Relaxed structures from a DFT study of these cases:
- WF6 adsorbed on amorphous Si3N4 with 4.3 NH2 and 4.3 NH per nm²
- the reaction WF6 → WF5* + F* (opening one of the surface's Si-N bonds) on amorphous Si3N4 with 4.3 NH2 and 4.3 NH per nm²
- the reaction N-H* + WF6 → N-WF5* + HF on amorphous Si3N4 with 4.3 NH2 and 4.3 NH per nm²

They can include metastable forms and reference structures, such as a clean host or a free molecule. Learned potentials proposed many of the starting structures, and made any amorphous part.

A slab (F5H27N46Si31W), relaxed in r2SCAN+rVV10 with the first 39 atoms held:
110
Lattice="10.7284 0 0 0.5929 10.8538 0 0 0 27.5" pbc="T T F"
H 2.188 4.547 6
H 5.754 2.33 6.18
H 10.494 4.26 6.169
H 3.997 7.335 6.398
H 6.981 8.052 6.418
H 3.483 2.948 6.589
H 6.258 10.457 6.727
H 5.228 4.858 6.786
Si 1.007 4.578 6.898
H 1.956 8.568 7.009
H 10.335 1.802 7.178
N 3.734 6.919 7.282
Si 5.192 1.868 7.478
N 3.711 2.662 7.536
N 8.811 6.255 7.483
H 2.967 10.382 7.474
N 5.474 0.144 7.553
H 8.732 0.884 7.606
H 11.187 8.916 7.608
N 0.959 6.191 7.706
Si 7.428 7.49 7.714
N 8.138 0.096 7.828
Si 4.791 5.75 7.882
Si 2.231 7.385 7.867
N 10.335 8.554 8.019
N 1.193 3.546 8.276
Si 10.277 6.88 8.401
N 3.258 10.443 8.433
Si 10.619 2.415 8.501
N 6.178 6.616 8.522
Si 6.696 0.455 8.708
N 6.376 2.136 8.84
Si 2.89 3.427 8.774
Si 9.291 9.658 8.783
Si 8.696 4.95 8.914
N 7.897 8.588 8.904
N 9.094 3.269 8.985
N 3.942 4.813 9.137
N 2.371 7.853 9.543
Si 2.26 0.794 9.616
N 0.538 1.139 9.562
Si 3.488 9.263 9.63
Si 7.495 3.03 9.842
N 9.807 5.958 9.79
N 7.275 4.742 9.892
N 3.078 2.261 9.996
N 4.978 8.625 10.002
Si 6.637 8.916 10.042
Si 6.424 6.203 10.216
N 7.098 10.53 10.342
N 9.639 10.52 10.316
Si 3.925 5.101 10.819
N 3.426 10.56 10.806
Si 10.52 0.266 10.898
Si 1.958 7.083 11.099
N 7.039 7.588 11.098
N 2.289 5.346 11.25
N 5.009 6.289 11.241
N 7.785 2.466 11.465
Si 10.023 5.758 11.456
Si 8.417 10.337 11.512
Si 3.662 2.446 11.617
N 4.627 3.799 11.607
Si 4.694 7.946 11.621
N 0.962 9.676 11.6
N 11.109 7.053 11.782
N 10.523 4.128 11.863
N 3.025 7.993 12.146
N 4.739 1.268 12.238
N 10.477 1.358 12.266
Si 9.416 2.762 12.3
Si 1.459 4.231 12.32
Si 4.374 10.707 12.265
Si 10.626 8.589 12.434
N 8.948 8.86 12.375
H 5.066 4.039 12.49
N 8.721 6.028 12.523
Si 6.446 1.778 12.557
N 2.215 2.702 12.562
Si 7.901 7.509 12.558
N 5.258 9.279 12.588
Si 2.135 9.374 12.844
N 7.381 0.389 12.896
Si 1.261 1.401 13.238
H 8.571 5.317 13.233
N 2.937 10.84 13.307
H 5.742 9.115 13.465
H 1.095 5.998 13.735
H 7.869 10.684 13.731
N 6.189 2.845 13.857
N 8.995 3.221 13.916
N 1.587 5.111 13.896
N 0.845 8.838 13.874
N 6.999 7.622 14.03
H 6.855 3.531 14.169
H 6.304 6.908 14.22
F 4.259 5.627 14.334
H 8.483 2.517 14.436
H 5.338 2.809 14.395
H 9.844 3.406 14.444
H 0.94 8.243 14.683
N 0.755 1.853 14.813
H 7.556 7.758 14.864
F 3.352 3.361 15.106
H 10.724 1.298 15.186
W 2.778 5.104 15.377
H 1.491 1.901 15.506
F 2.195 6.84 15.698
F 1.606 4.416 16.642
F 3.964 5.428 16.811
